Relaxed crystal structures

Y2N (I41/amd), relaxed in r2SCAN:
{"group": "I4_1/amd", "origin": 1, "cell": {"a": 4.875, "c": 10.53}, "sites": [["Y", "8e", 0, 0, 0.2309], ["N", "4a", 0, 0, 0]]}

Lu2N (R-3m), relaxed in r2SCAN:
{"group": "R-3m", "cell": {"a": 3.379, "c": 33.713}, "sites": [["Lu", "3a", 0, 0, 0], ["Lu", "3b", 0, 0, 0.5], ["Lu", "6c", 0, 0, 0.2548], ["N", "6c", 0, 0, 0.3748]]}

Nb2N (I41/amd), relaxed in r2SCAN:
{"group": "I4_1/amd", "origin": 1, "cell": {"a": 4.413, "c": 8.206}, "sites": [["Nb", "8e", 0, 0, 0.2627], ["N", "4a", 0, 0, 0]]}
